Relaxed structures: P42/mnm IrO2(100) on Cmcm Sr2Ta2O7(010)

3 cells of IrO2(100) on 2 of Sr2Ta2O7(010), with [01-1] along [001]; the film is strained by +3.9% and +2.2% in the plane and −4.4% along its normal. The learned potential PET-MAD placed the film on the substrate, for up to three pairs of terminations. DFT then relaxed up to 6 Å on each side of the interface, with the rest of the substrate held and the rest of the film rigid, and the same atoms of each slab alone.

The interface (18 Ir, 92 O, 16 Sr and 16 Ta atoms), relaxed in r2SCAN+rVV10:
142
Lattice="0 5.6893 0 -7.9098 0 0 0 0 53.76" pbc="T T F"
O -5.931 2.858 6.955
O -1.976 2.858 6.955
O -5.932 5.657 6.967
O -1.977 5.657 6.967
Sr -3.955 4.257 7.46
Sr 0 4.257 7.46
Ta -5.931 1.418 8.073
Ta -1.976 1.418 8.073
O -3.955 1.422 8.437
O 0 1.422 8.437
O -5.933 0.03 9.804
O -1.978 0.03 9.804
O -5.935 2.824 9.795
O -1.98 2.824 9.795
Sr -7.904 1.424 11.04
Sr -3.95 1.424 11.04
Ta -5.928 4.268 11.028
Ta -1.973 4.268 11.028
O -3.955 4.267 11.236
O 0 4.267 11.236
O -5.932 0 12.518
O -1.977 0 12.518
O -5.932 2.845 12.518
O -1.977 2.845 12.518
O -3.955 1.422 13.799
O 0 1.422 13.799
Ta -5.932 1.422 14.014
Ta -1.977 1.422 14.014
Sr -3.955 4.267 13.973
Sr 0 4.267 13.973
O -5.932 2.893 15.223
O -1.977 2.893 15.223
O -5.932 5.641 15.223
O -1.977 5.641 15.223
O -3.955 4.267 16.582
O 0 4.267 16.582
Ta -5.932 4.267 16.868
Ta -1.977 4.267 16.868
O -5.932 2.907 18.14
O -1.977 2.907 18.14
O -5.932 5.627 18.14
O -1.977 5.627 18.14
Sr -3.955 1.422 18.306
Sr 0 1.422 18.306
Sr -5.932 4.267 20.322
Sr -1.977 4.267 20.322
O -3.955 0.062 20.488
O 0 0.062 20.488
O -3.955 2.783 20.488
O 0 2.783 20.488
Ta -3.955 1.422 21.759
Ta 0 1.422 21.759
O -5.932 1.422 22.046
O -1.977 1.422 22.046
O -3.955 0.048 23.405
O 0 0.048 23.405
O -3.955 2.796 23.405
O 0 2.796 23.405
Ta -3.955 4.267 24.613
Ta 0 4.267 24.613
Sr -5.932 1.422 24.655
Sr -1.977 1.422 24.655
O -5.932 4.267 24.829
O -1.977 4.267 24.829
O -3.955 0 26.11
O 0 0 26.11
O -3.955 2.845 26.11
O 0 2.845 26.11
O -5.934 1.342 27.408
O -1.969 1.525 27.431
Ta -3.954 1.413 27.595
Ta -0.001 1.386 27.631
Sr -1.982 4.221 27.563
Sr -5.94 4.259 27.563
O -0.086 5.498 28.696
O -3.844 5.563 28.702
O -4.089 2.819 28.865
O -7.754 2.693 29.023
O -5.953 4.545 30.122
O -1.952 4.006 30.238
Ta -3.966 4.354 30.472
Ta -7.9 4.368 30.558
Sr -5.972 1.488 31.024
O -0.226 0.282 31.32
O -3.859 0.224 31.414
Sr -2.063 1.779 31.489
O -4.176 3 31.665
O -7.534 3.301 32.085
O -6.702 1 33.375
O -1.711 2.809 33.577
O -4.223 4.774 33.653
Ir -7.691 2.623 34.106
Ir -5.03 0.706 34.36
Ir -2.437 4.493 34.361
O -0.548 4.348 34.949
O -5.818 2.456 34.967
O -3.161 0.531 35.092
O -0.497 1.503 35.599
O -3.222 3.322 35.639
O -5.855 5.219 35.607
Ir -2.353 1.691 36.409
Ir -5.05 3.558 36.399
Ir -7.665 5.485 36.369
O -1.556 0.034 37.214
O -4.208 1.905 37.216
O -6.866 3.812 37.202
O -6.838 0.974 37.719
O -1.55 2.892 37.72
O -4.209 4.758 37.726
Ir -5.024 0.724 38.545
Ir -7.658 2.627 38.544
Ir -2.385 4.525 38.544
O -3.208 0.477 39.372
O -5.845 2.374 39.372
O -0.572 4.27 39.372
O -0.572 1.427 39.851
O -3.209 3.324 39.851
O -5.845 5.22 39.851
Ir -2.384 1.679 40.68
Ir -5.021 3.576 40.68
Ir -7.657 5.472 40.68
O -1.55 0.045 41.542
O -4.187 1.942 41.542
O -6.824 3.838 41.542
O -6.821 1 41.963
O -1.548 2.897 41.963
O -4.184 4.793 41.963
Ir -5.024 0.73 42.829
Ir -7.661 2.626 42.829
Ir -2.388 4.523 42.829
O -3.251 0.425 43.74
O -5.888 2.322 43.74
O -0.615 4.218 43.74
O -0.579 1.438 44.121
O -3.215 3.334 44.121
O -5.852 5.231 44.121
Ir -2.419 1.65 44.952
Ir -5.056 3.546 44.952
Ir -7.692 5.443 44.952
O -1.415 0.256 45.925
O -4.051 2.152 45.925
O -6.688 4.048 45.925

The strained slab of P42/mnm IrO2(100) alone (18 Ir and 36 O atoms), relaxed in r2SCAN+rVV10:
54
Lattice="0 5.6893 0 -7.9098 0 0 0 0 25.92" pbc="T T F"
O -6.558 0.759 6.716
O -1.285 2.656 6.716
O -3.921 4.552 6.715
Ir -4.853 0.357 7.628
Ir -7.49 2.253 7.628
Ir -2.217 4.15 7.628
O -3.006 0.147 8.43
O -5.643 2.043 8.43
O -0.37 3.94 8.43
O -0.399 1.036 8.872
O -3.035 2.933 8.872
O -5.672 4.829 8.872
Ir -2.19 1.322 9.749
Ir -4.827 3.218 9.749
Ir -7.463 5.115 9.749
O -3.994 1.589 10.597
O -6.631 3.485 10.597
O -1.358 5.382 10.597
O -6.625 0.646 11.046
O -1.352 2.542 11.046
O -3.989 4.439 11.046
Ir -4.821 0.382 11.895
Ir -7.458 2.279 11.895
Ir -2.185 4.175 11.895
O -3.01 0.129 12.724
O -5.646 2.025 12.724
O -0.373 3.921 12.724
O -0.374 1.078 13.203
O -3.01 2.975 13.203
O -5.647 4.871 13.203
Ir -2.186 1.33 14.032
Ir -4.822 3.227 14.032
Ir -7.459 5.123 14.032
O -3.989 1.593 14.894
O -6.625 3.489 14.894
O -1.352 5.386 14.894
O -6.622 0.651 15.315
O -1.349 2.548 15.315
O -3.986 4.444 15.315
Ir -4.826 0.381 16.181
Ir -7.463 2.277 16.181
Ir -2.189 4.174 16.181
O -3.053 0.076 17.092
O -5.689 1.973 17.092
O -0.416 3.869 17.092
O -0.38 1.089 17.473
O -3.017 2.985 17.473
O -5.653 4.882 17.473
Ir -2.22 1.301 18.304
Ir -4.857 3.197 18.304
Ir -7.494 5.094 18.304
O -3.853 1.803 19.277
O -6.489 3.7 19.277
O -1.216 5.596 19.277
